Relaxed structures from a DFT study of Ni on Zr's site in ZrO2 (P21/c)

They can include metastable forms and reference structures, such as a clean host or a free molecule. Learned potentials proposed many of the starting structures, and made any amorphous part.

A periodic cell (NiO96Zr47, charge -1, net moment 1 μB), relaxed in HSE06:
144
Lattice="-4.2653 -10.3944 -5.2491 4.2653 -10.3944 5.2491 -11.1837 5.1972 5.2491" pbc="T T T"
Zr -3.385 -10.226 -3.767
O -4.937 -9.067 -2.77
O -4.469 -6.538 -2.504
O -4.503 -11.708 -2.45
O -2.597 -14.688 -1.84
O -7.755 -9.481 -1.842
O -2.608 -9.506 -1.846
O -2.604 -4.321 -1.843
Zr -6.058 -10.617 -1.515
Zr -6.023 -5.404 -1.526
Zr -3.815 -13.214 -1.104
Zr -8.949 -8.01 -1.099
Zr -3.799 -8.033 -1.117
O -2.1 -17.3 -0.795
O -7.263 -12.087 -0.771
O -2.099 -12.102 -0.787
O -12.399 -6.898 -0.788
O -7.247 -6.883 -0.782
O -2.099 -6.906 -0.794
O -0.236 -19.672 -0.211
O -5.378 -14.332 -0.122
O -0.213 -14.341 -0.126
O -10.511 -9.129 -0.127
O -5.373 -9.128 -0.127
O -0.239 -9.129 -0.127
O -0.226 -3.971 -0.124
O -10.53 -3.94 -0.127
O -5.367 -3.923 -0.127
O -4.931 -11.665 0.146
O -10.066 -6.464 0.12
O -4.915 -6.46 0.124
O -3.043 -13.899 0.785
O -8.185 -8.698 0.786
O -3.045 -8.701 0.784
O -13.376 -3.512 0.773
O -8.193 -3.507 0.78
O -3.033 -3.498 0.776
Zr -1.339 -18.005 1.084
Zr -6.499 -12.78 1.108
Zr -1.339 -12.779 1.104
Zr -11.643 -7.586 1.093
Zr -6.486 -7.571 1.1
Zr -1.345 -7.572 1.096
Zr -11.668 -2.387 1.078
Zr -6.483 -2.385 1.089
Zr -1.329 -2.328 1.06
Zr -4.235 -15.382 1.523
Zr 0.895 -15.381 1.524
Zr -9.4 -10.176 1.528
Zr -4.253 -10.175 1.53
Zr 0.875 -10.154 1.521
Zr -9.405 -4.98 1.525
Zr -4.245 -4.959 1.508
Zr 0.899 -4.969 1.518
Zr -4.251 0.217 1.524
O -2.529 -16.507 1.832
O -7.697 -11.294 1.846
O -2.548 -11.299 1.839
O -12.81 -6.093 1.839
O -7.701 -6.108 1.85
O -2.544 -6.094 1.829
O -7.696 -0.896 1.824
O -2.562 -0.896 1.857
O -5.812 -14.265 2.499
O -0.661 -14.259 2.487
O -10.963 -9.059 2.503
O -5.818 -9.06 2.506
O -0.659 -9.059 2.504
O -10.971 -3.86 2.496
O -5.819 -3.864 2.492
O -0.658 -3.856 2.501
O -5.821 1.339 2.496
O -5.363 -16.924 2.739
O -10.513 -11.711 2.747
O -0.217 -11.717 2.741
O -0.216 -6.537 2.745
O -10.52 -1.326 2.742
O -5.37 -1.332 2.742
O -5.37 -11.733 2.759
O -10.496 -6.532 2.756
O -5.369 -6.529 2.761
O -8.625 -14.684 3.394
O -3.479 -14.695 3.405
O -8.632 -9.482 3.421
O -3.486 -9.492 3.409
O 1.686 -9.511 3.388
O -8.635 -4.293 3.401
O -3.483 -4.287 3.399
O -8.644 0.916 3.401
Zr -6.94 -15.821 3.717
Zr -12.079 -10.62 3.718
Zr -6.948 -10.631 3.741
Zr -1.784 -10.623 3.728
Zr -12.091 -5.421 3.716
Zr -6.938 -5.418 3.729
Zr -1.778 -5.413 3.713
Zr -12.081 -0.225 3.726
Zr -6.953 -0.201 3.713
Zr -9.9 -13.276 4.135
Zr -4.694 -13.221 4.149
Zr 0.481 -8.031 4.147
Zr -9.847 -2.815 4.141
Zr -4.695 -2.819 4.144
Zr 0.554 -13.16 4.153
Zr -9.836 -8.009 4.16
Zr -4.698 -8.021 4.156
Zr -9.896 2.438 4.181
O -8.145 -1.692 4.443
O -8.156 -12.107 4.456
O -2.992 -12.095 4.459
O 2.225 -12.087 4.451
O -8.149 -6.868 4.509
O -2.993 -6.887 4.46
O -6.271 -9.129 5.142
O -1.114 -9.132 5.118
O -6.26 -3.937 5.103
O -10.965 -11.696 5.369
O -5.816 -11.667 5.374
O -0.656 -11.655 5.368
O -10.954 -6.463 5.379
O -5.81 -6.475 5.412
O -0.649 -6.468 5.363
O -10.955 -1.28 5.371
O -5.81 -1.26 5.368
O -10.792 3.748 5.565
O -3.924 -8.703 6.023
O 1.206 -8.69 6.031
O -9.087 -3.496 6.015
O -3.935 -3.506 6.029
O -9.034 1.646 6.019
O -9.09 -8.666 6.067
Zr -2.227 -7.573 6.34
Zr -7.381 -2.363 6.337
Zr -7.377 -7.56 6.399
Zr -5.135 -10.168 6.786
Zr -5.161 -4.968 6.79
O -8.577 -11.29 7.073
O -3.454 -6.12 7.097
O -8.578 -6.043 7.117
O -8.589 -0.911 7.094
O -6.697 -3.808 7.693
O -6.699 -9.025 7.762
O -6.362 -6.426 8.08
Ni -7.915 -5.293 8.673

A periodic cell (NiO96Zr47, charge -2, net moment 2 μB), relaxed in HSE06:
144
Lattice="-4.2653 -10.3944 -5.2491 4.2653 -10.3944 5.2491 -11.1837 5.1972 5.2491" pbc="T T T"
Zr -3.384 -10.2 -3.747
O -4.948 -9.066 -2.721
O -4.498 -11.708 -2.46
O -4.471 -6.543 -2.506
O -2.604 -14.686 -1.836
O -7.768 -9.496 -1.822
O -2.604 -9.5 -1.835
O -2.609 -4.321 -1.834
Zr -6.058 -10.614 -1.511
Zr -6.026 -5.404 -1.532
Zr -3.818 -13.21 -1.104
Zr -8.955 -8.009 -1.095
Zr -3.805 -8.027 -1.103
O -2.101 -17.29 -0.783
O -7.265 -12.097 -0.779
O -2.111 -12.092 -0.786
O -12.38 -6.908 -0.797
O -7.242 -6.895 -0.791
O -2.099 -6.91 -0.794
O -0.214 -19.54 -0.073
O -5.384 -14.319 -0.126
O -0.235 -14.331 -0.125
O -10.515 -9.134 -0.123
O -5.385 -9.128 -0.11
O -0.229 -9.129 -0.124
O -0.228 -3.955 -0.124
O -10.518 -3.939 -0.123
O -5.368 -3.92 -0.122
O -4.937 -11.659 0.141
O -10.06 -6.462 0.125
O -4.914 -6.454 0.117
O -3.052 -13.888 0.788
O -8.197 -8.685 0.8
O -3.061 -8.693 0.794
O -13.322 -3.529 0.783
O -8.195 -3.49 0.796
O -3.036 -3.487 0.789
Zr -1.324 -18.011 1.085
Zr -6.508 -12.786 1.105
Zr -1.339 -12.773 1.101
Zr -11.648 -7.581 1.094
Zr -6.486 -7.57 1.097
Zr -1.343 -7.577 1.099
Zr -11.654 -2.384 1.09
Zr -6.481 -2.376 1.093
Zr -1.32 -2.322 1.055
Zr -4.235 -15.378 1.527
Zr 0.897 -15.374 1.522
Zr -9.405 -10.178 1.532
Zr -4.261 -10.177 1.536
Zr 0.915 -10.168 1.544
Zr -9.402 -4.978 1.528
Zr -4.244 -4.957 1.51
Zr 0.901 -4.962 1.517
Zr -4.25 0.227 1.527
O -2.53 -16.482 1.834
O -7.694 -11.287 1.837
O -2.559 -11.3 1.839
O -12.813 -6.092 1.844
O -7.687 -6.084 1.827
O -2.543 -6.085 1.825
O -7.694 -0.887 1.825
O -2.554 -0.883 1.853
O -5.809 -14.258 2.503
O -0.664 -14.258 2.49
O -10.965 -9.056 2.504
O -5.828 -9.057 2.508
O -0.73 -9.057 2.492
O -10.964 -3.862 2.503
O -5.82 -3.861 2.502
O -0.661 -3.851 2.499
O -5.824 1.344 2.502
O -5.354 -16.924 2.75
O -0.226 -11.723 2.741
O -5.361 -6.531 2.738
O -0.218 -6.53 2.742
O -10.512 -1.333 2.747
O -5.373 -1.332 2.749
O -10.514 -11.718 2.755
O -5.373 -11.731 2.759
O -10.494 -6.529 2.752
O -8.628 -14.695 3.412
O -3.482 -14.693 3.42
O -8.645 -9.506 3.42
O -3.505 -9.507 3.421
O 1.585 -9.469 3.394
O -8.639 -4.305 3.416
O -3.492 -4.296 3.409
O -8.651 0.911 3.405
Zr -6.936 -15.815 3.719
Zr -12.085 -10.621 3.727
Zr -6.949 -10.629 3.741
Zr -1.779 -10.608 3.72
Zr -12.083 -5.42 3.723
Zr -6.932 -5.423 3.724
Zr -1.781 -5.41 3.715
Zr -12.077 -0.221 3.725
Zr -6.956 -0.206 3.719
Zr 0.464 -8.03 4.138
Zr -9.894 2.444 4.149
Zr -9.893 -13.271 4.161
Zr -4.689 -13.212 4.154
Zr 0.547 -13.16 4.157
Zr -9.839 -8.014 4.157
Zr -4.704 -8.016 4.154
Zr -9.842 -2.817 4.152
Zr -4.702 -2.823 4.161
O -8.121 -6.919 4.44
O -2.986 -6.901 4.445
O -8.148 -12.107 4.461
O -2.986 -12.095 4.461
O 2.213 -12.09 4.457
O -8.136 -1.698 4.45
O -6.261 -9.141 5.133
O -1.125 -9.126 5.128
O -6.273 -3.939 5.124
O -10.953 -11.662 5.371
O -5.808 -11.666 5.376
O -0.654 -11.646 5.372
O -10.966 -6.47 5.366
O -5.806 -6.462 5.355
O -0.671 -6.441 5.375
O -10.953 -1.271 5.371
O -5.81 -1.265 5.377
O -10.805 3.803 5.521
O -9.089 -8.698 6.042
O -3.935 -8.683 6.035
O -9.085 -3.479 6.028
O -3.943 -3.499 6.041
O -9.042 1.661 6.028
O 1.194 -8.67 6.058
Zr -2.228 -7.565 6.343
Zr -7.383 -7.547 6.384
Zr -7.374 -2.38 6.362
Zr -5.142 -10.161 6.785
Zr -5.181 -4.998 6.811
O -8.6 -6.096 7.016
O -8.58 -11.301 7.082
O -3.416 -6.082 7.077
O -8.583 -0.904 7.094
O -6.698 -3.827 7.74
O -6.73 -9.066 7.757
O -6.197 -6.543 7.961
Ni -7.929 -5.318 8.78

A periodic cell (NiO96Zr47, charge -1, net moment 1 μB), relaxed in DD-r2SCAN (20.6% exact exchange):
144
Lattice="-4.2734 -10.3983 -5.2344 4.2734 -10.3983 5.2344 -11.1317 5.1992 5.2344" pbc="T T T"
Zr -3.393 -10.231 -3.753
O -4.943 -9.068 -2.749
O -4.459 -6.542 -2.502
O -4.494 -11.713 -2.448
O -2.616 -14.716 -1.811
O -7.758 -9.507 -1.815
O -2.626 -9.531 -1.817
O -2.622 -4.343 -1.815
Zr -6.046 -10.615 -1.508
Zr -6.012 -5.401 -1.521
Zr -3.811 -13.212 -1.098
Zr -8.931 -8.007 -1.094
Zr -3.797 -8.028 -1.11
O -2.082 -17.328 -0.809
O -7.231 -12.113 -0.784
O -2.081 -12.128 -0.802
O -12.352 -6.922 -0.804
O -7.214 -6.907 -0.796
O -2.08 -6.93 -0.809
O -0.249 -19.672 -0.194
O -5.371 -14.338 -0.114
O -0.223 -14.345 -0.117
O -10.49 -9.133 -0.118
O -5.367 -9.132 -0.116
O -0.248 -9.133 -0.118
O -0.234 -3.97 -0.115
O -10.509 -3.942 -0.117
O -5.36 -3.926 -0.119
O -4.91 -11.666 0.142
O -10.031 -6.463 0.116
O -4.894 -6.459 0.119
O -3.049 -13.879 0.805
O -8.176 -8.678 0.806
O -3.051 -8.68 0.805
O -13.353 -3.487 0.795
O -8.183 -3.486 0.799
O -3.039 -3.474 0.793
Zr -1.328 -18.02 1.081
Zr -6.477 -12.79 1.107
Zr -1.331 -12.787 1.104
Zr -11.605 -7.592 1.093
Zr -6.463 -7.578 1.099
Zr -1.337 -7.578 1.095
Zr -11.632 -2.392 1.078
Zr -6.46 -2.39 1.088
Zr -1.32 -2.331 1.058
Zr -4.218 -15.393 1.52
Zr 0.895 -15.391 1.522
Zr -9.37 -10.184 1.526
Zr -4.239 -10.183 1.529
Zr 0.876 -10.161 1.519
Zr -9.375 -4.986 1.523
Zr -4.229 -4.964 1.506
Zr 0.898 -4.975 1.517
Zr -4.236 0.213 1.522
O -2.5 -16.491 1.808
O -7.653 -11.275 1.824
O -2.519 -11.278 1.816
O -12.754 -6.071 1.816
O -7.658 -6.088 1.829
O -2.514 -6.071 1.806
O -7.652 -0.874 1.802
O -2.534 -0.875 1.838
O -5.794 -14.268 2.5
O -0.657 -14.261 2.489
O -10.931 -9.06 2.505
O -5.802 -9.06 2.509
O -0.656 -9.06 2.506
O -10.939 -3.859 2.498
O -5.801 -3.862 2.495
O -0.655 -3.853 2.501
O -5.803 1.342 2.497
O -5.331 -16.932 2.727
O -10.466 -11.717 2.737
O -5.338 -11.738 2.747
O -0.2 -11.722 2.73
O -10.451 -6.535 2.744
O -5.336 -6.531 2.748
O -0.199 -6.541 2.734
O -10.474 -1.329 2.731
O -5.338 -1.335 2.731
O -8.604 -14.71 3.408
O -3.472 -14.722 3.416
O -8.612 -9.506 3.434
O -3.481 -9.517 3.422
O 1.681 -9.532 3.396
O -8.615 -4.315 3.413
O -3.477 -4.309 3.41
O -8.623 0.894 3.412
Zr -6.905 -15.821 3.709
Zr -12.031 -10.617 3.71
Zr -6.914 -10.629 3.733
Zr -1.765 -10.62 3.72
Zr -12.043 -5.416 3.708
Zr -6.903 -5.414 3.721
Zr -1.758 -5.408 3.704
Zr -12.032 -0.218 3.718
Zr -6.918 -0.196 3.706
Zr -9.859 -13.274 4.127
Zr -4.668 -13.22 4.14
Zr 0.567 -13.158 4.142
Zr -4.672 -8.017 4.148
Zr 0.492 -8.027 4.138
Zr -9.805 -2.81 4.132
Zr -4.669 -2.814 4.137
Zr -9.796 -8.005 4.151
Zr -9.851 2.442 4.169
O -8.102 -12.132 4.427
O -2.952 -12.121 4.43
O 2.25 -12.102 4.42
O -2.953 -6.91 4.43
O -8.089 -1.715 4.415
O -8.096 -6.889 4.482
O -6.244 -9.133 5.137
O -1.099 -9.136 5.112
O -6.232 -3.94 5.101
O -10.907 -11.693 5.35
O -0.628 -11.656 5.349
O -0.62 -6.467 5.344
O -5.773 -11.668 5.355
O -10.897 -6.461 5.359
O -5.767 -6.475 5.392
O -10.897 -1.276 5.352
O -5.767 -1.258 5.35
O -10.738 3.761 5.538
O -3.908 -8.683 6.028
O 1.209 -8.671 6.035
O -9.055 -3.475 6.019
O -3.919 -3.485 6.035
O -9 1.667 6.023
O -9.059 -8.646 6.072
Zr -2.197 -7.58 6.325
Zr -7.336 -2.37 6.325
Zr -7.332 -7.569 6.384
Zr -5.097 -10.177 6.769
Zr -5.127 -4.974 6.778
O -8.509 -11.268 7.036
O -3.403 -6.098 7.061
O -8.512 -6.025 7.08
O -8.523 -0.889 7.059
O -6.659 -9.029 7.749
O -6.66 -3.81 7.686
O -6.305 -6.433 8.052
Ni -7.86 -5.296 8.659

A periodic cell (NiO96Zr47, charge -2, net moment 2 μB), relaxed in DD-r2SCAN (20.6% exact exchange):
144
Lattice="-4.2734 -10.3983 -5.2344 4.2734 -10.3983 5.2344 -11.1317 5.1992 5.2344" pbc="T T T"
Zr -3.39 -10.209 -3.737
O -4.951 -9.069 -2.708
O -4.488 -11.716 -2.46
O -4.46 -6.549 -2.505
O -2.621 -14.717 -1.81
O -7.769 -9.525 -1.797
O -2.621 -9.528 -1.809
O -2.625 -4.346 -1.808
Zr -6.045 -10.616 -1.506
Zr -6.013 -5.402 -1.528
Zr -3.812 -13.211 -1.1
Zr -8.934 -8.009 -1.092
Zr -3.8 -8.026 -1.1
O -2.08 -17.321 -0.801
O -7.23 -12.127 -0.795
O -2.09 -12.122 -0.805
O -12.331 -6.935 -0.814
O -7.207 -6.923 -0.808
O -2.079 -6.937 -0.812
O -0.222 -19.555 -0.073
O -5.375 -14.328 -0.12
O -0.24 -14.34 -0.118
O -10.492 -9.141 -0.116
O -5.377 -9.135 -0.104
O -0.236 -9.136 -0.117
O -0.233 -3.958 -0.117
O -10.495 -3.943 -0.117
O -5.36 -3.925 -0.116
O -4.914 -11.663 0.135
O -10.023 -6.463 0.118
O -4.892 -6.456 0.111
O -3.056 -13.871 0.806
O -8.186 -8.666 0.818
O -3.065 -8.673 0.812
O -13.3 -3.505 0.803
O -8.185 -3.47 0.813
O -3.04 -3.465 0.805
Zr -1.315 -18.025 1.082
Zr -6.484 -12.798 1.103
Zr -1.328 -12.784 1.098
Zr -11.609 -7.589 1.091
Zr -6.462 -7.579 1.095
Zr -1.333 -7.587 1.096
Zr -11.615 -2.391 1.086
Zr -6.456 -2.384 1.09
Zr -1.31 -2.327 1.051
Zr -4.217 -15.391 1.521
Zr 0.899 -15.387 1.518
Zr -9.373 -10.188 1.527
Zr -4.243 -10.187 1.532
Zr 0.922 -10.178 1.541
Zr -9.37 -4.986 1.523
Zr -4.226 -4.965 1.506
Zr 0.903 -4.972 1.513
Zr -4.233 0.22 1.522
O -2.498 -16.467 1.809
O -7.647 -11.269 1.812
O -2.527 -11.282 1.813
O -12.754 -6.073 1.818
O -7.64 -6.064 1.802
O -2.51 -6.065 1.799
O -7.646 -0.865 1.799
O -2.524 -0.864 1.831
O -5.789 -14.264 2.502
O -0.658 -14.262 2.49
O -10.932 -9.058 2.504
O -5.809 -9.059 2.508
O -0.722 -9.059 2.492
O -10.93 -3.862 2.502
O -5.801 -3.862 2.501
O -0.656 -3.851 2.497
O -5.804 1.345 2.501
O -5.32 -16.934 2.735
O -10.465 -11.726 2.741
O -5.34 -11.739 2.745
O -0.206 -11.73 2.727
O -10.447 -6.535 2.738
O -5.327 -6.536 2.725
O -0.198 -6.536 2.728
O -10.464 -1.337 2.732
O -5.338 -1.337 2.735
O -8.605 -14.724 3.423
O -3.475 -14.725 3.431
O -8.625 -9.535 3.431
O -3.497 -9.535 3.432
O 1.584 -9.497 3.403
O -8.618 -4.332 3.427
O -3.484 -4.321 3.418
O -8.627 0.887 3.414
Zr -6.9 -15.818 3.708
Zr -12.034 -10.622 3.717
Zr -6.913 -10.628 3.73
Zr -1.758 -10.608 3.71
Zr -12.033 -5.417 3.713
Zr -6.897 -5.422 3.715
Zr -1.759 -5.409 3.704
Zr -12.027 -0.217 3.715
Zr -6.918 -0.203 3.708
Zr -9.851 -13.272 4.148
Zr -4.661 -13.214 4.142
Zr 0.561 -13.16 4.144
Zr -9.795 -8.012 4.145
Zr -4.675 -8.015 4.142
Zr 0.48 -8.033 4.125
Zr -9.798 -2.814 4.14
Zr -4.673 -2.821 4.149
Zr -9.848 2.446 4.136
O -8.09 -12.136 4.428
O -2.943 -12.124 4.428
O 2.242 -12.113 4.423
O -8.063 -6.948 4.406
O -2.944 -6.926 4.414
O -8.078 -1.723 4.417
O -6.231 -9.147 5.125
O -1.108 -9.134 5.12
O -6.242 -3.943 5.116
O -0.624 -11.651 5.35
O -10.906 -6.471 5.345
O -5.761 -6.464 5.337
O -10.894 -1.27 5.349
O -10.894 -11.667 5.35
O -5.762 -11.669 5.354
O -0.64 -6.443 5.353
O -5.765 -1.265 5.356
O -10.749 3.81 5.495
O -9.057 -8.677 6.046
O -3.916 -8.665 6.037
O -9.053 -3.456 6.03
O -3.925 -3.48 6.044
O -9.007 1.681 6.031
O 1.198 -8.653 6.06
Zr -2.195 -7.574 6.325
Zr -7.327 -2.389 6.345
Zr -7.336 -7.555 6.368
Zr -5.102 -10.172 6.765
Zr -5.142 -5.005 6.793
O -8.51 -11.28 7.042
O -8.525 -6.071 6.974
O -3.364 -6.064 7.039
O -8.514 -0.884 7.055
O -6.685 -9.068 7.741
O -6.658 -3.829 7.726
O -6.147 -6.547 7.94
Ni -7.864 -5.319 8.761

A periodic cell (NiO96Zr47, charge -1, net moment 1 μB), relaxed in r2SCAN:
144
Lattice="-4.2817 -10.4501 -5.2588 4.2817 -10.4501 5.2588 -11.1779 5.2251 5.2588" pbc="T T T"
Zr -3.402 -10.279 -3.771
O -4.96 -9.112 -2.761
O -4.503 -11.771 -2.459
O -4.468 -6.576 -2.512
O -2.624 -14.794 -1.814
O -7.784 -9.558 -1.818
O -2.632 -9.581 -1.82
O -2.627 -4.366 -1.82
Zr -6.064 -10.672 -1.511
Zr -6.029 -5.432 -1.525
Zr -3.826 -13.282 -1.106
Zr -8.963 -8.051 -1.101
Zr -3.81 -8.073 -1.116
O -2.086 -17.42 -0.818
O -7.256 -12.177 -0.793
O -2.088 -12.192 -0.811
O -12.395 -6.959 -0.812
O -2.086 -6.967 -0.817
O -7.238 -6.945 -0.805
O -0.249 -19.767 -0.189
O -5.394 -14.411 -0.115
O -0.229 -14.418 -0.119
O -10.53 -9.179 -0.12
O -5.389 -9.178 -0.117
O -0.252 -9.179 -0.12
O -10.55 -3.962 -0.119
O -0.238 -3.99 -0.117
O -5.381 -3.945 -0.121
O -4.925 -11.723 0.143
O -10.063 -6.494 0.117
O -4.908 -6.49 0.122
O -3.062 -13.944 0.814
O -8.207 -8.717 0.815
O -3.063 -8.719 0.814
O -13.401 -3.502 0.804
O -8.214 -3.499 0.808
O -3.049 -3.486 0.798
Zr -1.331 -18.104 1.09
Zr -6.5 -12.849 1.115
Zr -1.336 -12.846 1.11
Zr -11.645 -7.625 1.1
Zr -6.485 -7.61 1.107
Zr -1.339 -7.612 1.103
Zr -11.672 -2.398 1.086
Zr -6.482 -2.397 1.095
Zr -1.323 -2.335 1.065
Zr -4.237 -15.465 1.526
Zr 0.894 -15.463 1.527
Zr -9.407 -10.231 1.53
Zr -4.258 -10.229 1.534
Zr 0.877 -10.211 1.523
Zr -9.412 -5.006 1.528
Zr -4.247 -4.983 1.51
Zr 0.897 -4.995 1.522
Zr -4.255 0.219 1.527
O -2.51 -16.568 1.812
O -7.683 -11.329 1.828
O -2.53 -11.331 1.82
O -12.8 -6.097 1.82
O -7.686 -6.113 1.831
O -2.524 -6.097 1.809
O -7.681 -0.875 1.806
O -2.543 -0.875 1.841
O -5.822 -14.339 2.511
O -0.665 -14.33 2.5
O -10.977 -9.106 2.515
O -5.829 -9.104 2.519
O -0.663 -9.105 2.517
O -10.984 -3.878 2.508
O -5.828 -3.881 2.506
O -0.663 -3.869 2.511
O -5.83 1.35 2.508
O -5.351 -17.016 2.741
O -10.503 -11.78 2.749
O -0.203 -11.782 2.743
O -0.199 -6.574 2.748
O -10.511 -1.335 2.745
O -5.357 -1.342 2.744
O -5.358 -11.797 2.761
O -10.488 -6.57 2.757
O -5.355 -6.564 2.763
O -8.64 -14.785 3.427
O -3.49 -14.799 3.438
O -3.498 -9.567 3.443
O 1.68 -9.587 3.42
O -8.651 -4.341 3.435
O -3.492 -4.332 3.429
O -8.659 0.896 3.434
O -8.648 -9.558 3.453
Zr -6.933 -15.904 3.729
Zr -12.076 -10.676 3.73
Zr -1.773 -10.677 3.739
Zr -12.088 -5.448 3.727
Zr -6.931 -5.446 3.741
Zr -1.767 -5.44 3.724
Zr -12.077 -0.224 3.738
Zr -6.946 -0.201 3.725
Zr -6.941 -10.687 3.753
Zr -9.901 -13.344 4.146
Zr -9.847 -2.829 4.149
Zr -4.691 -13.291 4.157
Zr 0.562 -13.227 4.157
Zr -9.839 -8.052 4.166
Zr -4.696 -8.062 4.165
Zr 0.49 -8.073 4.156
Zr -4.693 -2.832 4.154
Zr -9.895 2.452 4.187
O -8.136 -12.195 4.445
O -2.968 -12.184 4.445
O 2.255 -12.161 4.432
O -2.969 -6.947 4.447
O -8.123 -1.727 4.43
O -8.128 -6.932 4.492
O -1.113 -9.182 5.135
O -6.265 -3.961 5.125
O -6.274 -9.181 5.158
O -10.948 -11.75 5.376
O -5.796 -11.726 5.382
O -0.633 -11.714 5.375
O -10.94 -6.493 5.384
O -5.792 -6.507 5.42
O -0.625 -6.499 5.37
O -10.939 -1.281 5.379
O -5.792 -1.264 5.376
O -10.781 3.782 5.564
O -9.1 -8.691 6.101
O -3.929 -8.723 6.061
O 1.206 -8.711 6.07
O -9.097 -3.488 6.052
O -3.941 -3.5 6.068
O -9.041 1.681 6.058
Zr -7.368 -7.602 6.414
Zr -2.211 -7.612 6.356
Zr -7.37 -2.377 6.356
Zr -5.125 -10.223 6.798
Zr -5.157 -4.995 6.807
O -8.548 -11.321 7.065
O -8.556 -6.059 7.097
O -3.426 -6.127 7.09
O -8.561 -0.889 7.087
O -6.705 -3.832 7.726
O -6.694 -9.07 7.784
O -6.34 -6.461 8.095
Ni -7.901 -5.327 8.694

A periodic cell (NiO96Zr47, charge -2, net moment 2 μB), relaxed in r2SCAN:
144
Lattice="-4.2817 -10.4501 -5.2588 4.2817 -10.4501 5.2588 -11.1779 5.2251 5.2588" pbc="T T T"
Zr -3.4 -10.257 -3.756
O -4.969 -9.114 -2.721
O -4.497 -11.774 -2.471
O -4.469 -6.582 -2.516
O -2.628 -14.795 -1.813
O -7.794 -9.575 -1.801
O -2.627 -9.579 -1.812
O -2.631 -4.371 -1.813
Zr -6.063 -10.673 -1.511
Zr -6.03 -5.433 -1.532
Zr -3.827 -13.281 -1.108
Zr -8.966 -8.053 -1.099
Zr -3.813 -8.07 -1.107
O -2.086 -17.411 -0.809
O -7.255 -12.19 -0.803
O -2.096 -12.186 -0.814
O -12.374 -6.972 -0.822
O -7.231 -6.959 -0.816
O -2.084 -6.975 -0.82
O -0.227 -19.655 -0.074
O -5.398 -14.4 -0.122
O -0.245 -14.412 -0.12
O -10.532 -9.187 -0.118
O -5.399 -9.181 -0.105
O -0.24 -9.182 -0.118
O -10.536 -3.964 -0.119
O -0.238 -3.978 -0.12
O -5.381 -3.945 -0.117
O -4.928 -11.721 0.136
O -10.056 -6.495 0.119
O -4.906 -6.487 0.113
O -3.068 -13.937 0.815
O -8.216 -8.707 0.826
O -3.077 -8.713 0.821
O -13.349 -3.52 0.811
O -8.215 -3.485 0.822
O -3.05 -3.477 0.81
Zr -1.318 -18.111 1.09
Zr -6.507 -12.857 1.11
Zr -1.333 -12.843 1.106
Zr -11.649 -7.623 1.099
Zr -6.484 -7.612 1.102
Zr -1.337 -7.619 1.103
Zr -11.656 -2.398 1.093
Zr -6.478 -2.392 1.097
Zr -1.314 -2.331 1.056
Zr -4.236 -15.463 1.526
Zr 0.898 -15.459 1.524
Zr -9.41 -10.235 1.532
Zr -4.262 -10.233 1.537
Zr 0.918 -10.224 1.545
Zr -9.407 -5.007 1.528
Zr -4.244 -4.984 1.51
Zr 0.902 -4.991 1.518
Zr -4.252 0.226 1.527
O -2.508 -16.546 1.812
O -7.677 -11.323 1.816
O -2.538 -11.334 1.817
O -12.8 -6.099 1.822
O -7.67 -6.092 1.807
O -2.521 -6.091 1.802
O -7.676 -0.867 1.803
O -2.535 -0.865 1.834
O -5.817 -14.334 2.512
O -0.665 -14.331 2.502
O -10.976 -9.104 2.515
O -5.836 -9.104 2.518
O -0.729 -9.103 2.503
O -10.975 -3.881 2.513
O -5.828 -3.88 2.512
O -0.665 -3.868 2.507
O -5.831 1.353 2.511
O -5.34 -17.019 2.748
O -0.207 -11.788 2.741
O -5.346 -6.569 2.739
O -0.199 -6.57 2.742
O -10.501 -1.344 2.746
O -5.357 -1.344 2.749
O -10.503 -11.789 2.755
O -5.359 -11.799 2.759
O -10.484 -6.569 2.752
O -8.642 -14.799 3.442
O 1.588 -9.551 3.425
O -8.653 -4.357 3.448
O -3.5 -4.344 3.437
O -8.662 0.889 3.436
O -3.492 -14.801 3.451
O -8.659 -9.585 3.452
O -3.513 -9.585 3.452
Zr -6.928 -15.901 3.728
Zr -12.08 -10.68 3.736
Zr -1.767 -10.666 3.73
Zr -6.924 -5.454 3.734
Zr -12.078 -5.449 3.732
Zr -1.767 -5.44 3.724
Zr -12.072 -0.223 3.735
Zr -6.946 -0.208 3.728
Zr -6.941 -10.687 3.75
Zr 0.476 -8.078 4.144
Zr -9.895 -13.345 4.167
Zr -4.685 -13.285 4.159
Zr 0.56 -13.229 4.16
Zr -9.838 -8.057 4.162
Zr -4.699 -8.06 4.159
Zr -9.841 -2.833 4.157
Zr -4.697 -2.839 4.167
Zr -9.892 2.456 4.154
O -8.126 -12.2 4.446
O -2.96 -12.187 4.444
O 2.249 -12.17 4.434
O -8.098 -6.984 4.425
O -2.961 -6.963 4.43
O -8.112 -1.735 4.433
O -6.263 -9.193 5.148
O -1.122 -9.18 5.142
O -6.274 -3.965 5.141
O -10.935 -11.725 5.377
O -5.786 -11.727 5.381
O -0.629 -11.708 5.376
O -10.947 -6.502 5.372
O -5.785 -6.496 5.364
O -0.645 -6.475 5.379
O -10.936 -1.275 5.375
O -5.789 -1.271 5.382
O -10.788 3.828 5.523
O -9.097 -8.717 6.079
O -3.938 -8.706 6.069
O 1.196 -8.694 6.093
O -9.094 -3.471 6.064
O -3.948 -3.495 6.077
O -9.046 1.692 6.065
Zr -7.367 -7.591 6.398
Zr -2.209 -7.606 6.357
Zr -7.36 -2.396 6.376
Zr -5.129 -10.218 6.795
Zr -5.173 -5.026 6.823
O -8.564 -6.098 7.004
O -8.549 -11.333 7.071
O -3.388 -6.093 7.068
O -8.554 -0.885 7.084
O -6.721 -9.111 7.776
O -6.704 -3.853 7.763
O -6.18 -6.577 7.98
Ni -7.908 -5.349 8.785
